Relaxed surfaces of SrBa2Ni3O9 (R-3c)

Miller indices refer to the conventional cell with roughly a = 5.6 Å, c = 41.0 Å. A slab's termination, or an adsorbate's site, needn't be the most stable one. Unless it was free, the lattice is the bulk crystal's, which may come from another functional.

A (10-11) slab (12 Ba, 18 Ni, 54 O and 6 Sr atoms), relaxed in r2SCAN+rVV10+U with the first 32 atoms held:
90
Lattice="5.5458 0 0 -2.7729 13.8038 0 0 0 29.8305" pbc="T T F"
Ni 0 0 12.39
Ni 2.773 11.4 12.67
O 1.25 1.283 12.91
O 4.345 1.292 12.993
Ba 2.773 8.122 13.053
O 0.049 8.222 13.229
O -1.252 10.465 13.352
O 0.268 3.59 13.582
Sr 2.773 3.59 13.582
O 1.52 10.519 13.813
O 2.822 12.762 13.936
Ba 0 12.863 14.111
O 4.345 5.888 14.171
O 1.25 5.898 14.255
Ni 0 9.584 14.494
Ni 0 7.18 14.775
Ni 0 4.777 15.056
O -1.25 8.463 15.295
Ba 0 1.498 15.438
O 1.201 8.473 15.379
O 2.724 1.598 15.614
O 4.025 3.842 15.737
O -0.268 10.771 15.967
Sr 2.773 10.771 15.967
O 1.252 3.896 16.198
O -0.049 6.139 16.321
Ba 2.773 6.239 16.497
O -1.25 13.078 16.64
O 1.201 13.068 16.556
Ni 2.773 2.961 16.879
Ni 2.773 0.557 17.16
Ni 0 11.957 17.441
O 2.132 2.583 7.905
O 1.354 1.475 8.317
Ba 0.015 7.482 8.341
O 2.847 7.719 8.403
O 1.807 10.128 8.424
Ni 0.265 10.87 8.566
O 3.087 2.906 8.92
O -1.179 9.989 9.004
O 0.329 12.513 9.022
Sr -0.009 3.331 9.112
O 1.558 5.35 9.34
Ba 2.956 12.43 9.321
O 4.047 5.398 9.43
Ni 2.829 9.107 9.66
Ni 2.764 6.672 9.926
Ni 2.787 4.273 10.277
O 1.462 7.93 10.435
O -1.565 7.93 10.553
Ba 2.766 0.885 10.709
O -0.046 1.034 10.824
O 1.346 3.338 11.106
O 2.538 10.232 11.191
O 4.105 3.375 11.328
Sr 0.043 10.053 11.37
O 2.731 5.663 11.512
Ba 0.012 5.734 11.762
O -1.563 12.518 11.771
O 1.54 12.524 11.851
Ni 0.011 2.408 12.125
O 4.027 1.832 17.711
O 1.569 1.836 17.796
Ba 0.022 8.686 17.848
O 2.833 8.747 18.061
Sr -0.044 4.326 18.197
O 3.029 4.185 18.296
O 1.533 11.072 18.25
O -1.232 11.07 18.6
O 0.033 13.33 18.704
Ba 2.757 13.395 18.758
O 1.502 6.457 18.999
O 3.994 6.411 19.117
Ni 2.851 10.112 19.325
Ni 2.75 7.712 19.635
Ni 2.725 5.266 19.868
O 1.543 9.053 20.145
Ba 2.744 2.001 20.248
O -1.523 8.949 20.203
O 1.153 4.222 20.329
Sr 0.234 11.415 20.574
O 3.972 4.303 20.936
O 2.731 11.238 20.941
O 2.663 6.62 21.138
O 1.288 13.721 21.085
Ba -0.054 6.756 21.221
O -1.993 12.381 21.23
Ni -0.084 3.391 21.308
Ni 0.122 0.247 21.694
O 0.563 1.915 22.036

A (01-12) slab (12 Ba, 18 Ni, 54 O and 6 Sr atoms), relaxed in r2SCAN+rVV10+U:
90
Lattice="5.5458 0 0 0 14.0795 0 0 0 29.8309" pbc="T T F"
O 2.906 1.562 8.12
Sr 0.018 1.947 8.419
Ba 0.045 6.265 8.923
O 2.847 6.345 9.03
Ba 2.783 13.249 9.004
O 1.599 3.769 9.199
O 5.538 13.49 9.175
O 4.071 3.782 9.253
O 1.208 10.911 9.297
O 4.351 10.858 9.314
Ni 2.831 2.452 9.718
Ni 0.045 9.585 9.812
O 1.416 8.358 9.953
Ni 2.811 4.846 10.14
Ni 0.004 11.935 10.225
O 4.399 8.242 10.306
O 1.4 1.393 10.417
O 4.226 1.432 10.552
Ni 2.804 7.235 10.662
Ni 0.025 0.164 10.884
O 1.556 5.897 11.046
O 4.013 5.887 11.117
O 1.263 12.896 11.205
O 4.312 12.933 11.245
O 2.793 3.452 11.356
O 0.023 10.436 11.374
Ba 2.785 10.401 11.484
Ba 0.057 3.454 11.634
Sr 0.045 7.781 12.52
O 2.563 7.867 12.476
Sr 2.791 0.828 12.609
O 0.255 0.664 12.711
Ba 2.801 5.235 13.548
Ba 5.534 12.267 13.661
O 0.064 5.237 13.766
O 4.344 2.73 13.936
O 1.54 9.782 13.949
O 3.987 9.826 13.884
O 2.717 12.338 13.86
O 1.25 2.697 14.032
Ni 2.795 8.458 14.302
Ni 5.536 1.387 14.431
O 4.32 7.34 14.584
O 3.988 0.328 14.814
Ni 0 3.763 14.915
Ni 2.773 10.803 14.915
O 1.558 7.198 15.017
O 1.226 0.187 15.247
Ni 0.01 6.139 15.4
Ni 2.75 13.148 15.529
O 4.295 4.829 15.799
O 1.202 4.796 15.895
O 1.559 11.779 15.947
O 4.006 11.824 15.882
O 2.829 9.268 15.971
O 5.482 2.289 16.065
Ba 0.012 9.339 16.17
Ba 2.745 2.291 16.283
O 5.291 6.862 17.119
Sr 2.755 6.699 17.222
Sr 5.501 13.825 17.311
O 2.983 13.739 17.354
Ba 5.489 4.073 18.197
Ba 2.761 11.205 18.347
O 2.753 4.074 18.475
O 5.522 11.17 18.456
O 1.234 8.673 18.586
O 4.282 8.709 18.626
O 1.533 1.639 18.714
O 3.99 1.629 18.785
Ni 5.521 7.362 18.946
Ni 2.741 0.291 19.169
O 1.32 6.095 19.279
O 4.146 6.133 19.414
O 1.147 13.364 19.525
Ni 5.542 9.671 19.606
Ni 2.734 2.681 19.691
O 4.13 13.248 19.877
Ni 5.501 12.021 20.019
Ni 2.715 5.075 20.113
O 1.195 10.748 20.517
O 4.338 10.695 20.534
O 1.475 3.744 20.578
O 3.947 3.758 20.632
O 0.008 8.116 20.656
O 2.699 1.181 20.801
Ba 2.763 8.357 20.827
Ba 5.5 1.261 20.908
Sr 5.528 5.579 21.412
O 2.64 5.964 21.711

A (1 0 -1 10) slab (16 Ba, 24 Ni, 72 O and 8 Sr atoms), relaxed in r2SCAN+rVV10+U:
120
Lattice="5.5458 0 0 0 21.078 0 0 0 29.2745" pbc="T T F"
O 2.079 11.017 7.54
O 3.507 11.022 7.565
Ni 2.782 9.509 8.299
O 1.688 15.199 8.722
O 1.09 4.62 8.77
O 1.561 8.265 8.832
O 4.01 8.298 8.898
Ba 2.795 12.906 9.452
O 2.674 2.596 9.649
O 0.124 13.175 9.639
Ba 5.54 2.399 9.706
Ni 2.512 4.5 9.792
Ni 0.276 15.083 9.758
Sr 5.513 6.482 9.937
O 5.476 16.901 9.904
O 2.735 10.027 10.041
O 2.96 6.256 10.123
Ni 2.748 8.089 10.22
Ba 5.538 10.187 10.225
O 0.11 20.478 10.158
Sr 2.927 16.617 10.267
Ni 0.138 18.708 10.38
Ba 2.831 20.778 10.351
O 4.011 4.131 11.001
O 4.315 14.706 10.965
O 1.767 18.583 11.137
O 1.497 4.115 11.222
O 1.264 14.707 11.202
O 1.244 8.092 11.426
Ni 2.789 2.828 11.513
Ni 5.523 13.38 11.48
O 4.039 8.333 11.636
O 4.274 18.738 11.603
O 4.008 1.477 11.916
O 4.307 12.025 11.874
O 1.536 1.519 11.99
O 1.201 12.056 11.985
Ba 2.749 6 12.794
O 5.461 6.219 12.802
Ni 5.495 8.076 12.818
Ba 5.505 16.486 12.839
O 2.771 16.731 12.789
Ni 2.774 18.611 12.774
O 2.543 20.476 13.024
O 0.203 9.942 13.102
Sr 2.707 9.882 13.099
Sr 0.003 20.482 13.052
Ni 2.79 1.262 13.349
Ni 5.482 11.799 13.331
O 5.438 13.656 13.337
O 2.839 3.113 13.355
Ba 2.731 13.808 13.415
Ba 5.534 3.326 13.451
O 1.201 7.783 14.181
O 4.284 7.85 14.217
O 1.439 18.32 14.152
O 3.929 18.374 14.198
O 4.32 1.05 14.482
O 3.937 11.587 14.464
Ni 5.486 6.484 14.65
Ni 2.713 17.028 14.625
O 1.547 1.384 14.792
O 1.164 11.925 14.81
O 1.156 5.138 15.076
O 4.212 5.192 15.122
O 1.511 15.662 15.057
O 3.974 15.729 15.093
Ba 2.761 20.186 15.823
Ni 0.017 1.172 15.926
Ba 5.504 9.703 15.859
O 2.665 9.856 15.937
Ni 2.709 11.713 15.944
O 0.066 20.399 15.919
Sr 2.776 3.03 16.222
O 2.976 13.57 16.172
Sr 5.48 13.63 16.175
O 5.316 3.036 16.25
Ba 2.732 7.026 16.435
Ni 0.001 4.901 16.5
O 5.544 6.781 16.486
Ni 2.722 15.436 16.457
O 2.688 17.292 16.473
Ba 5.522 17.512 16.481
O 4.309 0.915 17.285
O 3.974 11.456 17.289
O 1.235 0.957 17.358
O 1.535 11.487 17.401
O 1.266 15.179 17.639
O 1.502 4.774 17.671
Ni 2.75 10.132 17.794
O 4.017 15.42 17.849
Ni 0.016 20.684 17.762
O 4.54 4.929 18.137
O 4.037 8.805 18.073
O 4.27 19.397 18.052
O 1.543 8.806 18.309
O 1.238 19.381 18.273
Ba 0.058 2.734 18.924
Ni 2.911 4.804 18.895
Sr 0.154 6.895 19.008
Ba 2.765 13.325 19.05
O 2.883 3.034 19.116
Ni 5.521 15.423 19.054
O 5.508 13.485 19.234
O 0.187 17.256 19.152
Sr 2.74 17.03 19.338
O 2.703 6.611 19.371
Ni 3.049 8.429 19.516
Ni 5.285 19.012 19.482
Ba 2.768 0.035 19.568
O 2.897 10.337 19.635
O 5.447 20.916 19.626
Ba 0.022 10.606 19.822
O 1.237 15.214 20.376
O 4.334 15.247 20.443
O 3.863 18.892 20.505
O 4.461 8.313 20.552
Ni 0.009 14.003 20.976
O 0.734 12.49 21.709
O 4.852 12.495 21.735

A (10-14) slab (12 Ba, 18 Ni, 54 O and 6 Sr atoms), relaxed in r2SCAN+rVV10+U:
90
Lattice="5.5458 0 0 0 15.1324 0 0 0 28.4341" pbc="T T F"
Ba 0.049 5.894 8.044
Ba 5.497 13.46 8.044
O 1.015 0.746 8.086
O 2.927 6.182 8.05
O 4.531 8.312 8.086
O 2.619 13.748 8.05
Ni 2.454 0.219 8.972
Ni 3.091 7.786 8.972
O 1.536 4.153 9.631
O 4.01 11.719 9.631
O 4.011 4.117 9.727
O 1.535 11.684 9.727
Ni 2.773 5.526 9.806
Ni 2.773 13.093 9.806
O 2.913 1.726 9.91
O 1.571 6.96 9.904
O 2.632 9.293 9.91
O 3.975 14.526 9.904
Sr 5.438 1.867 9.964
Sr 0.107 9.433 9.964
O 4.077 6.83 10.099
O 1.469 14.396 10.099
Ni 2.72 3.342 10.828
Ni 2.825 10.908 10.828
O 2.705 5.035 11.606
O 2.841 12.602 11.606
Ba 5.542 5.175 11.812
Ba 0.004 12.741 11.812
O 1.227 2.714 11.852
O 4.319 10.281 11.852
O 4.003 2.849 12.217
O 1.542 10.415 12.217
Ba 2.764 0.334 12.3
Ba 2.782 7.9 12.3
O 5.489 0.504 12.421
O 0.057 8.07 12.421
Ni 5.515 2.194 13.192
Ni 0.031 9.76 13.192
O 1.236 6.173 14.128
O 4.326 6.162 14.054
O 1.22 13.728 14.054
O 4.309 13.739 14.128
Ni 0 0 14.217
O 0.214 3.783 14.217
Sr 2.746 3.783 14.217
Ni 0 7.566 14.217
Sr 2.799 11.349 14.217
O 5.332 11.349 14.217
O 1.236 1.393 14.306
O 4.309 8.959 14.306
O 4.326 1.405 14.38
O 1.22 8.971 14.38
Ni 5.515 5.373 15.242
Ni 0.031 12.939 15.242
O 5.489 7.062 16.013
O 0.057 14.628 16.013
Ba 2.764 7.232 16.134
Ba 2.782 14.798 16.134
O 4.003 4.718 16.217
O 1.542 12.284 16.217
Ba 5.542 2.392 16.622
O 1.227 4.852 16.582
Ba 0.004 9.958 16.622
O 4.319 12.418 16.582
O 2.705 2.531 16.828
O 2.841 10.097 16.828
Ni 2.72 4.224 17.606
Ni 2.825 11.79 17.606
O 4.077 0.736 18.336
O 1.469 8.302 18.336
O 1.571 0.606 18.53
Sr 5.438 5.699 18.47
O 2.913 5.84 18.524
O 3.975 8.173 18.53
Sr 0.107 13.265 18.47
O 2.632 13.406 18.524
Ni 2.773 2.04 18.628
Ni 2.773 9.606 18.628
O 4.011 3.449 18.707
O 1.535 11.015 18.707
O 1.536 3.413 18.803
O 4.01 10.979 18.803
Ni 2.454 7.347 19.462
Ni 3.091 14.913 19.462
O 1.015 6.821 20.348
O 4.531 14.387 20.348
O 2.927 1.385 20.384
Ba 0.049 1.672 20.39
O 2.619 8.951 20.384
Ba 5.497 9.238 20.39
